Relaxed crystal structures

Re2O4Cl5 (P1), relaxed in r2SCAN+rVV10:
{"group": "P1", "cell": {"a": 5.775, "b": 5.838, "c": 7.603, "alpha": 70.55, "beta": 80.13, "gamma": 86.19}, "sites": [["Re", "1a", 0, 0, 0], ["Re", "1a", 0.3356, 0.4797, 0.5611], ["O", "1a", 0.0885, 0.5588, 0.4629], ["O", "1a", 0.2623, 0.2991, 0.7935], ["O", "1a", 0.4683, 0.7333, 0.5523], ["O", "1a", 0.8141, 0.7907, 0.1465], ["Cl", "1a", 0.1291, 0.1474, 0.209], ["Cl", "1a", 0.341, 0.7779, 0.9923], ["Cl", "1a", 0.5778, 0.2847, 0.4046], ["Cl", "1a", 0.7538, 0.3313, 0.9268], ["Cl", "1a", 0.9595, 0.9533, 0.7174]]}

RuOCl2 (Immm), relaxed in r2SCAN+rVV10:
{"group": "Immm", "cell": {"a": 3.662, "b": 3.533, "c": 11.234}, "sites": [["Ru", "2a", 0, 0, 0], ["O", "2b", 0.5, 0, 0], ["Cl", "4j", 0, 0.5, 0.1432]]}

TcOCl2 (Immm), relaxed in r2SCAN+rVV10:
{"group": "Immm", "cell": {"a": 3.669, "b": 3.609, "c": 11.177}, "sites": [["Tc", "2a", 0, 0, 0], ["O", "2b", 0.5, 0, 0], ["Cl", "4j", 0, 0.5, 0.1432]]}

CrReO5 (C2/c), relaxed in r2SCAN+rVV10:
{"group": "C2/c", "cell": {"a": 6.556, "b": 8.958, "c": 6.923, "beta": 109.45}, "sites": [["Cr", "4b", 0, 0.5, 0], ["Re", "4e", 0, 0.1772, 0.25], ["O", "8f", 0.1924, 0.0685, 0.4324], ["O", "8f", 0.1157, 0.2972, 0.1186], ["O", "4e", 0, 0.5627, 0.25]]}

MnOCl2 (Immm), relaxed in r2SCAN+rVV10:
{"group": "Immm", "cell": {"a": 3.525, "b": 3.349, "c": 11.5}, "sites": [["Mn", "2a", 0, 0, 0], ["O", "2b", 0.5, 0, 0], ["Cl", "4j", 0, 0.5, 0.1399]]}
